Relaxed structures: I4/mmm La2O2Te(101) on F-43m GaAs(111)B

4 cells of La2O2Te(101) on 8 of GaAs(111)B, with [010] along [10-1]; the film is strained by +1.0% and −2.9% in the plane and +0.7% along its normal. The learned potential PET-MAD placed the film on the substrate, for up to three pairs of terminations. DFT then relaxed up to 6 Å on each side of the interface, with the rest of the substrate held and the rest of the film rigid, and the same atoms of each slab alone.

The interface (56 As, 56 Ga, 40 La, 40 O and 20 Te atoms), relaxed in r2SCAN+rVV10:
212
Lattice="7.9899 0 0 0 13.8389 0 0 0 53.76" pbc="T T F"
Ga 3.992 2.481 6.621
Ga 2.153 5.671 6.617
Ga 5.836 5.673 6.622
Ga 7.987 9.4 6.621
Ga 1.841 12.592 6.622
Ga 6.148 12.59 6.617
As 7.987 0.291 6.705
As 1.741 3.31 6.702
As 6.244 3.308 6.704
As 3.992 7.21 6.705
As 2.249 10.227 6.704
As 5.736 10.229 6.702
As 0 6.915 6.765
As 3.995 13.834 6.765
Ga 0.002 0.004 9.186
Ga 1.993 3.455 9.184
Ga 5.999 3.454 9.186
Ga 3.997 6.924 9.186
Ga 2.004 10.374 9.186
Ga 5.988 10.374 9.184
Ga 3.998 -0.001 9.261
Ga 0.003 6.918 9.261
As 3.996 4.611 10.041
As 0.001 11.53 10.041
As 1.993 1.155 10.051
As 6.001 1.155 10.052
As 0.002 4.604 10.051
As 2.006 8.074 10.052
As 5.988 8.075 10.051
As 3.997 11.524 10.051
Ga 1.998 1.153 12.488
Ga 5.992 1.153 12.488
Ga 0 4.613 12.488
Ga 3.995 4.613 12.488
Ga 1.998 8.073 12.488
Ga 5.992 8.073 12.488
Ga 0 11.532 12.488
Ga 3.995 11.532 12.488
As 0 2.307 13.303
As 3.995 2.307 13.303
As 1.998 5.766 13.303
As 5.992 5.766 13.303
As 0 9.226 13.303
As 3.995 9.226 13.303
As 1.998 12.686 13.303
As 5.992 12.686 13.303
Ga 0 2.307 15.749
Ga 3.995 2.307 15.749
Ga 1.998 5.766 15.749
Ga 5.992 5.766 15.749
Ga 0 9.226 15.749
Ga 3.995 9.226 15.749
Ga 1.998 12.686 15.749
Ga 5.992 12.686 15.749
As 0 0 16.565
As 3.995 0 16.565
As 1.998 3.46 16.565
As 5.992 3.46 16.565
As 0 6.919 16.565
As 3.995 6.919 16.565
As 1.998 10.379 16.565
As 5.992 10.379 16.565
Ga 0 0 19.011
Ga 3.995 0 19.011
Ga 1.998 3.46 19.011
Ga 5.992 3.46 19.011
Ga 0 6.919 19.011
Ga 3.995 6.919 19.011
Ga 1.998 10.379 19.011
Ga 5.992 10.379 19.011
As 1.998 1.153 19.827
As 5.992 1.153 19.827
As 0 4.613 19.827
As 3.995 4.613 19.827
As 1.998 8.073 19.827
As 5.992 8.073 19.827
As 0 11.532 19.827
As 3.995 11.532 19.827
Ga 1.998 1.153 22.273
Ga 5.992 1.153 22.273
Ga 0 4.613 22.273
Ga 3.995 4.613 22.273
Ga 1.998 8.073 22.273
Ga 5.992 8.073 22.273
Ga 0 11.532 22.273
Ga 3.995 11.532 22.273
As 0.003 2.306 23.06
As 3.978 2.319 23.133
As 1.984 5.769 23.06
As 5.981 5.756 23.094
As 4.012 9.238 23.134
As 7.987 9.226 23.059
As 2.009 12.675 23.094
As 6.007 12.689 23.059
Ga 7.916 2.284 25.486
Ga 5.892 5.684 25.542
Ga 1.853 5.83 25.484
Ga 0.075 9.202 25.484
Ga 2.1 12.604 25.541
Ga 6.138 12.749 25.483
Ga 4.124 2.272 25.605
Ga 3.869 9.189 25.606
As 1.93 3.511 26.32
As 6.064 10.43 26.321
As 3.86 6.86 26.399
As 7.833 6.909 26.41
As 0.158 13.828 26.407
As 4.132 13.78 26.396
As 6.038 3.433 26.564
As 1.953 10.351 26.561
Ga 1.226 3.953 28.618
Ga 6.789 10.872 28.614
La 6.724 1.198 28.818
La 1.292 8.113 28.813
La 2.784 0.715 28.962
La 5.231 7.636 28.956
O 0.936 2.208 29.315
O 7.081 9.128 29.312
O 4.687 1.828 29.409
O 3.327 8.749 29.406
Te 7.157 5.068 30.149
Te 3.057 5.143 30.25
Te 0.858 11.988 30.151
Te 4.959 12.063 30.251
O 6.922 1.382 31.238
O 1.094 8.3 31.235
O 2.837 1.239 31.313
O 5.179 8.158 31.308
La 4.851 2.478 31.596
La 3.165 9.397 31.593
La 0.913 2.515 31.726
La 7.104 9.434 31.722
La 1.076 6.492 32.838
La 6.94 13.411 32.839
La 5.067 6.449 32.908
La 2.949 13.367 32.909
O 4.944 0.721 33.244
O 3.073 7.641 33.242
O 0.95 0.716 33.275
O 7.066 7.636 33.274
Te 3.01 3.862 34.235
Te 7.005 3.862 34.235
Te 1.012 10.781 34.235
Te 5.007 10.781 34.235
O 3.01 0.074 35.218
O 7.004 0.074 35.218
O 1.012 6.994 35.218
O 5.007 6.994 35.218
La 1.012 1.253 35.588
La 5.007 1.253 35.588
La 3.01 8.172 35.588
La 7.005 8.172 35.588
La 1.012 5.223 36.832
La 5.007 5.223 36.832
La 3.009 12.143 36.832
La 7.004 12.143 36.832
O 3.009 6.401 37.203
O 7.004 6.401 37.203
O 1.012 13.321 37.203
O 5.007 13.321 37.203
Te 3.01 2.615 38.185
Te 7.005 2.615 38.185
Te 1.012 9.534 38.185
Te 5.007 9.534 38.185
O 1.012 5.747 39.168
O 5.007 5.747 39.168
O 3.01 12.666 39.168
O 7.004 12.666 39.168
La 1.012 0.006 39.538
La 5.007 0.006 39.538
La 3.01 6.925 39.538
La 7.005 6.925 39.538
La 1.012 3.976 40.782
La 5.007 3.976 40.782
La 3.009 10.896 40.782
La 7.004 10.896 40.782
O 3.009 5.154 41.152
O 7.004 5.154 41.152
O 1.012 12.074 41.152
O 5.007 12.074 41.152
Te 3.01 1.368 42.135
Te 7.005 1.368 42.135
Te 1.012 8.287 42.135
Te 5.007 8.287 42.135
O 1.012 4.5 43.108
O 5.007 4.5 43.108
O 3.01 11.42 43.108
O 7.005 11.42 43.108
La 3.01 5.729 43.422
La 7.005 5.729 43.422
La 1.012 12.649 43.422
La 5.007 12.649 43.422
La 1.012 2.767 44.797
La 5.007 2.767 44.797
La 3.01 9.686 44.797
La 7.005 9.686 44.797
O 3.01 3.975 45.067
O 7.005 3.975 45.067
O 1.013 10.894 45.067
O 5.008 10.894 45.067
Te 3.01 0.243 46.074
Te 7.005 0.243 46.074
Te 1.013 7.162 46.074
Te 5.008 7.162 46.074
O 1.012 3.665 47.056
O 5.007 3.665 47.056
O 3.01 10.584 47.056
O 7.004 10.584 47.056
La 3.01 4.718 47.177
La 7.005 4.718 47.177
La 1.012 11.637 47.177
La 5.007 11.637 47.177

The strained slab of I4/mmm La2O2Te(101) alone (40 La, 40 O and 20 Te atoms), relaxed in r2SCAN+rVV10:
100
Lattice="7.9899 0 0 0 13.8389 0 0 0 32" pbc="T T F"
La 3.016 0.525 6.988
La 7.012 0.525 6.988
La 1.019 7.444 6.988
La 5.014 7.444 6.988
O 1.019 1.58 7.088
O 5.014 1.581 7.088
O 3.017 8.499 7.087
O 7.011 8.5 7.088
Te 3.016 5.031 8.126
Te 7.012 5.031 8.126
Te 1.019 11.951 8.126
Te 5.014 11.951 8.126
O 3.016 1.281 9.093
O 7.012 1.281 9.093
O 1.019 8.201 9.093
O 5.014 8.2 9.093
La 1.019 2.49 9.358
La 5.014 2.49 9.357
La 3.016 9.409 9.358
La 7.011 9.409 9.357
La 1.019 6.445 10.743
La 5.014 6.445 10.743
La 3.017 13.364 10.743
La 7.011 13.364 10.743
O 1.019 0.758 11.066
O 5.014 0.757 11.066
O 3.017 7.677 11.066
O 7.012 7.677 11.066
Te 3.017 3.878 12.05
Te 7.012 3.878 12.05
Te 1.019 10.798 12.05
Te 5.014 10.798 12.05
O 3.016 0.091 13.033
O 7.011 0.091 13.033
O 1.019 7.011 13.033
O 5.014 7.011 13.033
La 1.019 1.269 13.403
La 5.014 1.269 13.403
La 3.017 8.189 13.403
La 7.012 8.189 13.403
La 1.019 5.24 14.647
La 5.014 5.24 14.647
La 3.016 12.159 14.647
La 7.011 12.159 14.647
O 3.016 6.418 15.017
O 7.011 6.418 15.017
O 1.019 13.338 15.017
O 5.014 13.338 15.017
Te 3.017 2.631 16
Te 7.012 2.631 16
Te 1.019 9.551 16
Te 5.014 9.551 16
O 1.019 5.764 16.982
O 5.014 5.764 16.982
O 3.016 12.683 16.982
O 7.011 12.683 16.982
La 1.019 0.022 17.353
La 5.014 0.022 17.353
La 3.017 6.942 17.353
La 7.012 6.942 17.353
La 1.019 3.993 18.596
La 5.014 3.993 18.596
La 3.016 10.912 18.596
La 7.011 10.912 18.596
O 3.016 5.171 18.967
O 7.011 5.171 18.967
O 1.019 12.091 18.967
O 5.014 12.091 18.967
Te 3.017 1.384 19.95
Te 7.012 1.384 19.95
Te 1.019 8.304 19.95
Te 5.014 8.304 19.95
O 1.019 4.517 20.922
O 5.014 4.517 20.922
O 3.017 11.436 20.922
O 7.011 11.436 20.922
La 3.016 5.746 21.237
La 7.011 5.746 21.237
La 1.019 12.666 21.237
La 5.014 12.666 21.237
La 1.019 2.784 22.612
La 5.014 2.784 22.612
La 3.017 9.703 22.612
La 7.011 9.703 22.612
O 3.017 3.992 22.882
O 7.012 3.992 22.882
O 1.02 10.911 22.882
O 5.014 10.911 22.882
Te 3.017 0.259 23.889
Te 7.012 0.259 23.889
Te 1.02 7.179 23.889
Te 5.015 7.179 23.889
O 1.019 3.682 24.871
O 5.014 3.682 24.871
O 3.016 10.601 24.871
O 7.011 10.601 24.871
La 3.017 4.734 24.991
La 7.012 4.734 24.991
La 1.019 11.654 24.991
La 5.014 11.654 24.991

The interface (56 As, 56 Ga, 40 La, 40 O and 20 Te atoms), relaxed in r2SCAN+rVV10:
212
Lattice="7.9899 0 0 0 13.8389 0 0 0 57.6" pbc="T T F"
As 5.987 5.761 7.13
As 1.992 12.681 7.13
Ga 5.987 3.704 8.688
Ga 4.208 6.794 8.697
Ga 7.767 6.79 8.698
Ga 1.992 10.624 8.688
Ga 0.213 13.713 8.697
Ga 3.772 13.71 8.698
As 5.984 1.148 9.217
As 1.989 8.068 9.217
Ga 1.994 3.463 9.572
Ga 5.989 10.382 9.572
As 1.994 1.129 9.836
As 4.017 4.624 9.84
As 7.96 4.619 9.837
As 5.988 8.049 9.836
As 0.022 11.543 9.84
As 3.965 11.538 9.837
Ga 5.992 1.155 11.934
Ga 1.997 8.075 11.934
Ga 1.997 1.166 12.258
Ga 0.011 4.606 12.258
Ga 3.985 4.607 12.261
Ga 5.992 8.085 12.258
Ga 4.006 11.526 12.258
Ga 7.98 11.526 12.261
As 0 2.307 12.992
As 3.995 2.307 12.992
As 1.998 5.766 12.992
As 5.992 5.766 12.992
As 0 9.226 12.992
As 3.995 9.226 12.992
As 1.998 12.686 12.992
As 5.992 12.686 12.992
Ga 0 2.307 15.439
Ga 3.995 2.307 15.439
Ga 1.998 5.766 15.439
Ga 5.992 5.766 15.439
Ga 0 9.226 15.439
Ga 3.995 9.226 15.439
Ga 1.998 12.686 15.439
Ga 5.992 12.686 15.439
As 0 0 16.254
As 3.995 0 16.254
As 1.998 3.46 16.254
As 5.992 3.46 16.254
As 0 6.919 16.254
As 3.995 6.919 16.254
As 1.998 10.379 16.254
As 5.992 10.379 16.254
Ga 0 0 18.7
Ga 3.995 0 18.7
Ga 1.998 3.46 18.7
Ga 5.992 3.46 18.7
Ga 0 6.919 18.7
Ga 3.995 6.919 18.7
Ga 1.998 10.379 18.7
Ga 5.992 10.379 18.7
As 1.998 1.153 19.516
As 5.992 1.153 19.516
As 0 4.613 19.516
As 3.995 4.613 19.516
As 1.998 8.073 19.516
As 5.992 8.073 19.516
As 0 11.532 19.516
As 3.995 11.532 19.516
Ga 1.998 1.153 21.962
Ga 5.992 1.153 21.962
Ga 0 4.613 21.962
Ga 3.995 4.613 21.962
Ga 1.998 8.073 21.962
Ga 5.992 8.073 21.962
Ga 0 11.532 21.962
Ga 3.995 11.532 21.962
As 0 2.307 22.778
As 3.995 2.307 22.778
As 1.998 5.766 22.778
As 5.992 5.766 22.778
As 0 9.226 22.778
As 3.995 9.226 22.778
As 1.998 12.686 22.778
As 5.992 12.686 22.778
Ga 0.015 2.283 25.228
Ga 3.997 2.315 25.227
Ga 2.013 5.788 25.235
Ga 5.98 5.794 25.232
Ga 3.984 9.206 25.228
Ga 7.988 9.232 25.231
Ga 1.985 12.7 25.228
Ga 6.006 12.706 25.223
As 1.988 3.479 26.045
As 6.023 3.476 26.01
As 2.009 10.396 26.043
As 5.966 10.396 26.017
As 0.001 13.834 26.047
As 0.001 6.915 26.081
As 3.996 6.925 26.062
As 3.996 13.831 26.053
Ga 2.451 3.221 28.42
Ga 5.58 3.223 28.375
Ga 1.576 10.165 28.428
Ga 6.392 10.171 28.392
Ga 4.023 0.432 28.456
Ga 3.989 6.894 28.507
Ga 7.965 7.394 28.487
Ga 0.013 13.807 28.485
As 1.956 1.104 29.497
As 6.08 1.133 29.498
As 2.051 8.064 29.54
As 5.903 8.095 29.545
As 4.037 4.652 29.56
As 7.965 11.578 29.556
La 7.444 9.527 32.3
La 1.397 2.606 32.398
La 5.381 2.675 32.352
La 3.447 9.448 32.355
O 7.399 3.649 32.605
O 1.477 10.505 32.61
O 5.427 10.514 32.579
O 3.369 3.632 32.693
Te 3.437 0.108 33.612
Te 7.41 0.097 33.571
Te 1.411 7.009 33.644
Te 5.419 6.996 33.615
O 7.429 10.153 34.544
O 1.393 3.236 34.62
O 5.41 3.25 34.6
O 3.443 10.134 34.566
La 1.446 11.331 34.821
La 5.433 11.332 34.819
La 3.398 4.433 34.896
La 7.399 4.434 34.881
La 1.415 1.494 36.234
La 5.412 1.502 36.223
La 3.428 8.425 36.225
La 7.423 8.434 36.213
O 3.414 2.706 36.584
O 7.406 2.707 36.584
O 1.429 9.64 36.563
O 5.427 9.639 36.563
Te 1.423 5.837 37.55
Te 5.418 5.837 37.55
Te 3.421 12.756 37.55
Te 7.416 12.756 37.55
O 1.423 2.05 38.532
O 5.418 2.05 38.532
O 3.42 8.969 38.532
O 7.415 8.969 38.532
La 3.42 3.228 38.903
La 7.415 3.228 38.903
La 1.423 10.147 38.903
La 5.418 10.147 38.903
La 1.423 0.279 40.147
La 5.418 0.279 40.147
La 3.42 7.198 40.147
La 7.415 7.198 40.147
O 3.42 1.457 40.517
O 7.415 1.457 40.517
O 1.423 8.377 40.517
O 5.418 8.377 40.517
Te 1.423 4.59 41.499
Te 5.418 4.59 41.499
Te 3.421 11.509 41.499
Te 7.416 11.509 41.499
O 1.423 0.803 42.482
O 5.418 0.803 42.482
O 3.42 7.722 42.482
O 7.415 7.722 42.482
La 3.42 1.981 42.853
La 7.415 1.981 42.853
La 1.423 8.9 42.853
La 5.418 8.9 42.853
La 3.42 5.952 44.096
La 7.415 5.952 44.096
La 1.423 12.871 44.096
La 5.418 12.871 44.096
O 3.42 0.21 44.467
O 7.415 0.21 44.467
O 1.423 7.129 44.467
O 5.418 7.129 44.467
Te 1.423 3.343 45.449
Te 5.418 3.343 45.449
Te 3.421 10.262 45.449
Te 7.416 10.262 45.449
O 3.42 6.475 46.422
O 7.415 6.475 46.422
O 1.423 13.395 46.422
O 5.418 13.395 46.422
La 3.42 0.785 46.737
La 7.415 0.785 46.737
La 1.423 7.705 46.737
La 5.418 7.705 46.737
La 3.42 4.742 48.112
La 7.415 4.742 48.112
La 1.423 11.662 48.112
La 5.418 11.662 48.112
O 1.423 5.95 48.382
O 5.418 5.95 48.382
O 3.421 12.87 48.382
O 7.416 12.87 48.382
Te 1.424 2.218 49.388
Te 5.418 2.218 49.388
Te 3.421 9.137 49.388
Te 7.416 9.137 49.388
O 3.42 5.64 50.371
O 7.415 5.64 50.371
O 1.423 12.559 50.371
O 5.418 12.559 50.371
La 1.423 6.693 50.491
La 5.418 6.693 50.491
La 3.421 13.612 50.491
La 7.416 13.612 50.491
